Relaxed structures: Pc Ag2ZnSiS4(010) on C2/c BiVO4(11-1)

2 cells of Ag2ZnSiS4(010) on 3 of BiVO4(11-1), with [201] along [3-12]; the film is strained by −1.1% and −2.4% in the plane and +2.3% along its normal. The learned potential PET-MAD placed the film on the substrate, for up to three pairs of terminations. DFT then relaxed up to 6 Å on each side of the interface, with the rest of the substrate held and the rest of the film rigid, and the same atoms of each slab alone.

The interface (24 Ag, 24 Bi, 96 O, 48 S, 12 Si, 24 V and 12 Zn atoms), relaxed in r2SCAN+rVV10:
240
Lattice="7.6757 6.3216 0 -7.6774 6.3216 0 0 0 51.2" pbc="T T F"
O -4.268 4.453 6.726
O 0.85 4.453 6.726
O -1.71 10.774 6.726
Bi -2.593 6.333 6.947
Bi 2.524 6.333 6.947
Bi 7.642 6.333 6.947
O -0.629 2.168 7.129
O -3.189 8.49 7.129
O 1.929 8.49 7.129
O -5.845 7.436 7.584
O -0.727 7.436 7.584
O 4.391 7.436 7.584
V -0.108 3.641 7.795
V -2.668 9.962 7.795
V 2.45 9.962 7.795
O -1.535 4.681 8.082
O 3.582 4.681 8.082
O 1.023 11.002 8.082
O -3.68 6.241 8.797
O 1.437 6.241 8.797
O 6.555 6.241 8.797
V -5.091 7.29 9.084
V 0.026 7.29 9.084
V 5.144 7.29 9.084
O 0.704 3.413 9.339
O -1.855 9.735 9.339
O 3.262 9.734 9.339
O -1.863 2.368 9.853
O -4.422 8.69 9.853
O 0.695 8.689 9.853
O -6.276 6.695 10.115
O -1.158 6.695 10.115
O 3.959 6.695 10.115
Bi -2.598 4.568 10.186
Bi 2.519 4.568 10.186
Bi -0.04 10.89 10.186
Bi -0.018 2.014 11.418
Bi -2.578 8.335 11.418
Bi 2.539 8.335 11.418
O -3.87 6.221 11.556
O 1.248 6.221 11.556
O 6.366 6.221 11.556
O -0.72 4.277 11.77
O 4.397 4.277 11.77
O 1.838 10.598 11.77
O -3.279 3.327 12.189
O 1.839 3.327 12.189
O -0.721 9.649 12.189
V -5.115 5.631 12.568
V 0.003 5.631 12.568
V 5.121 5.631 12.568
O -6.386 6.762 12.847
O -1.268 6.762 12.847
O 3.85 6.762 12.847
O -1.285 1.874 13.448
O -3.845 8.196 13.448
O 1.273 8.196 13.448
V -2.556 3.005 13.728
V 2.562 3.005 13.728
V 0.002 9.327 13.728
O -4.392 5.309 14.106
O 0.726 5.309 14.106
O 5.844 5.309 14.106
O -1.833 4.359 14.526
O 3.285 4.359 14.526
O 0.725 10.681 14.526
O 1.291 2.45 14.752
O -1.269 8.772 14.752
O 3.849 8.772 14.752
Bi 0.003 0.347 14.903
Bi -2.557 6.668 14.903
Bi 2.561 6.668 14.903
Bi 0.002 4.034 16.067
Bi -2.558 10.355 16.067
Bi 2.56 10.355 16.067
O -1.286 1.93 16.217
O -3.845 8.252 16.217
O 1.272 8.252 16.217
O -5.84 6.343 16.444
O -0.722 6.343 16.444
O 4.396 6.343 16.444
O -3.281 5.393 16.864
O 1.837 5.393 16.864
O -0.723 11.714 16.864
V -5.116 7.697 17.242
V 0.001 7.697 17.242
V 5.119 7.697 17.242
O 1.29 2.506 17.521
O -1.27 8.828 17.521
O 3.848 8.828 17.521
O -1.287 3.94 18.123
O 3.831 3.94 18.123
O 1.271 10.261 18.123
V -2.558 5.071 18.402
V 2.56 5.071 18.402
V 0 11.393 18.402
O -4.393 7.375 18.78
O 0.724 7.375 18.78
O 5.842 7.375 18.78
O -1.863 6.448 19.149
O -6.993 6.438 19.18
O 3.247 6.442 19.165
O -3.831 4.524 19.43
O 1.315 4.478 19.429
O -1.266 10.812 19.417
Bi 0.025 2.417 19.538
Bi -2.528 8.761 19.524
Bi 2.589 8.737 19.558
Bi 0.045 6.144 20.712
O -1.355 4.056 20.816
Bi -5.086 6.122 20.837
Bi 5.164 6.16 20.781
O 3.791 3.993 20.873
O 1.196 10.366 20.887
O 4.415 8.383 21.05
O 1.866 2.047 21.09
O -0.699 8.408 21.055
O 1.826 7.324 21.584
O -0.767 0.999 21.715
O -3.298 7.254 21.746
V -2.577 3.464 21.839
V 2.559 3.411 21.881
V -0.02 9.769 21.902
O -3.924 4.544 22.181
O 1.197 4.503 22.195
O -1.319 10.919 22.221
O 3.986 6.001 22.837
O -0.944 6.096 22.815
O -6.327 6.042 23.022
V 2.615 7.066 23.119
V -2.315 7.126 23.17
V -0.019 0.768 23.271
O -1.812 3.273 23.318
O 3.305 3.157 23.38
O 0.782 9.534 23.386
O -1.735 8.638 23.634
O 3.251 8.511 23.74
O 0.612 2.229 23.777
Bi 5.073 4.33 24.038
Bi 0.04 4.415 24.029
Bi -5.106 4.228 24.12
O 1.597 6.347 24.246
O 6.567 6.513 24.524
O -2.992 6.404 24.554
Zn 5.681 7.135 26.174
S -2.589 3.044 26.322
S 1.727 3.29 26.318
Zn -2.578 6.823 26.433
S 1.633 9.346 26.492
Ag 1.512 6.86 26.605
S -2.521 9.13 26.562
Ag -6.162 7.288 26.888
S 3.777 5.878 26.968
Si 3.46 3.796 27.375
Si -4.285 3.624 27.495
S -4.303 5.762 27.458
Ag -0.482 3.677 27.573
Ag -0.483 10.105 27.617
S -0.631 6.232 27.701
S 7.144 6.253 27.803
Ag 3.366 6.776 29.296
S 3.403 3.223 29.435
S 3.436 9.289 29.506
Si -0.45 6.896 29.743
Ag -4.307 7.051 29.661
Si -0.433 0.574 29.834
S -0.287 2.694 29.883
S -0.298 9.007 29.884
S 1.308 6.092 30.636
Zn 1.559 3.787 30.693
S -6.378 6.039 30.723
Zn 1.599 10.041 30.674
Ag -2.286 3.874 30.791
Ag -2.262 10.203 30.812
S -2.176 6.322 30.868
S 5.468 6.344 30.867
S 1.673 3.123 32.932
S 1.673 9.445 32.932
S -2.546 2.881 33.102
Zn -2.306 6.891 33.149
Zn 5.37 6.891 33.149
Ag -6.25 6.973 33.074
Ag 1.426 6.973 33.074
S -2.547 9.203 33.102
S -4.183 5.842 33.949
S 3.493 5.842 33.949
Si -4.267 3.724 34.01
Si 3.409 3.724 34.01
Ag -0.449 3.707 34.235
Ag -0.449 10.028 34.235
S -0.519 6.215 34.462
S 7.157 6.215 34.462
S 3.314 3.053 36.032
S 3.313 9.375 36.032
Ag -4.28 6.867 36.266
Ag 3.397 6.867 36.266
Si -0.427 0.563 36.484
S -0.346 2.681 36.548
Si -0.428 6.884 36.484
S -0.347 9.003 36.548
Zn 1.53 3.73 37.348
Zn 1.529 10.052 37.348
Ag -2.416 3.816 37.417
S -6.383 6.042 37.389
S 1.294 6.042 37.389
Ag -2.417 10.138 37.417
S -2.162 6.286 37.565
S 5.515 6.286 37.565
S 1.637 3.121 39.596
S 1.636 9.443 39.596
S -2.479 2.86 39.766
Zn -2.258 6.852 39.849
Zn 5.419 6.852 39.849
Ag -6.262 6.963 39.76
Ag 1.414 6.963 39.76
S -2.48 9.182 39.766
Si -4.246 3.687 40.602
Si 3.431 3.687 40.602
S -4.177 5.812 40.587
S 3.499 5.812 40.587
Ag -0.448 3.684 41.114
Ag -0.449 10.006 41.114
S -0.489 6.227 41.206
S 7.187 6.227 41.206
S 3.263 2.91 42.588
S 3.262 9.232 42.588
Ag -4.092 6.663 43.017
Ag 3.585 6.663 43.017
Si -0.437 0.523 43.294
Zn 1.405 3.973 43.327
Si -0.438 6.845 43.294
Zn 1.404 10.295 43.327
S -0.417 2.669 43.485
Ag -2.503 4.138 43.533
S -0.418 8.991 43.485
Ag -2.503 10.459 43.533
S -6.323 6.052 44.137
S 1.354 6.052 44.137
S -2.082 6.335 44.474
S 5.595 6.335 44.474

The strained slab of Pc Ag2ZnSiS4(010) alone (24 Ag, 48 S, 12 Si and 12 Zn atoms), relaxed in r2SCAN+rVV10:
96
Lattice="7.6757 6.3216 0 -7.6774 6.3216 0 0 0 32" pbc="T T F"
S 1.768 3.209 6.789
S 1.768 9.53 6.787
S -2.461 2.915 7.109
S -2.463 9.238 7.109
Ag -6.299 7.327 7.717
Ag 1.376 7.327 7.716
S -4.236 5.854 7.77
S 3.439 5.855 7.774
Zn -2.418 7.161 7.936
Zn 5.258 7.16 7.936
Si -4.255 3.705 7.963
Si 3.421 3.705 7.965
Ag -0.252 3.546 8.229
Ag -0.252 9.868 8.228
S -0.542 6.103 8.645
S 7.135 6.103 8.645
S 3.373 3.085 10.048
S 3.372 9.408 10.047
Ag -4.254 6.871 10.137
Ag 3.423 6.872 10.14
Si -0.379 0.544 10.637
S -0.306 2.669 10.649
Si -0.38 6.865 10.637
S -0.306 8.991 10.647
Zn 1.605 3.72 11.402
Zn 1.604 10.042 11.402
Ag -2.383 3.817 11.486
S -6.283 6.053 11.472
S 1.393 6.053 11.473
Ag -2.383 10.138 11.486
S -2.168 6.295 11.65
S 5.509 6.294 11.65
S 1.694 3.143 13.684
S 1.693 9.465 13.684
Ag -6.23 6.993 13.827
Ag 1.447 6.993 13.827
S -2.526 2.902 13.855
Zn -2.286 6.911 13.902
Zn 5.391 6.912 13.902
S -2.527 9.223 13.855
S -4.163 5.862 14.701
S 3.514 5.862 14.701
Si -4.247 3.744 14.763
Si 3.429 3.744 14.763
Ag -0.429 3.727 14.988
Ag -0.429 10.049 14.988
S -0.499 6.235 15.215
S 7.177 6.235 15.215
S 3.334 3.073 16.784
S 3.333 9.395 16.784
Ag -4.26 6.887 17.018
Ag 3.417 6.887 17.018
Si -0.407 0.583 17.236
Si -0.408 6.905 17.236
S -0.326 2.701 17.3
S -0.327 9.023 17.3
Zn 1.55 3.75 18.101
S -6.363 6.062 18.142
S 1.314 6.062 18.142
Zn 1.549 10.072 18.101
Ag -2.396 3.837 18.17
Ag -2.397 10.158 18.17
S -2.142 6.306 18.318
S 5.535 6.306 18.318
S 1.657 3.142 20.349
S 1.656 9.463 20.349
S -2.459 2.88 20.519
Ag -6.242 6.984 20.512
Ag 1.434 6.984 20.512
S -2.459 9.202 20.519
Zn -2.238 6.872 20.602
Zn 5.439 6.872 20.602
S -4.157 5.832 21.34
S 3.52 5.832 21.34
Si -4.225 3.707 21.355
Si 3.451 3.707 21.355
Ag -0.428 3.704 21.867
Ag -0.429 10.026 21.867
S -0.469 6.247 21.959
S 7.207 6.247 21.959
S 3.283 2.93 23.341
S 3.282 9.252 23.341
Ag -4.072 6.683 23.77
Ag 3.605 6.683 23.77
Si -0.417 0.544 24.047
Si -0.418 6.865 24.047
Zn 1.425 3.994 24.08
Zn 1.424 10.315 24.08
S -0.397 2.689 24.238
S -0.398 9.011 24.238
Ag -2.483 4.158 24.286
Ag -2.483 10.479 24.286
S -6.303 6.072 24.889
S 1.374 6.072 24.889
S -2.062 6.355 25.227
S 5.615 6.355 25.227
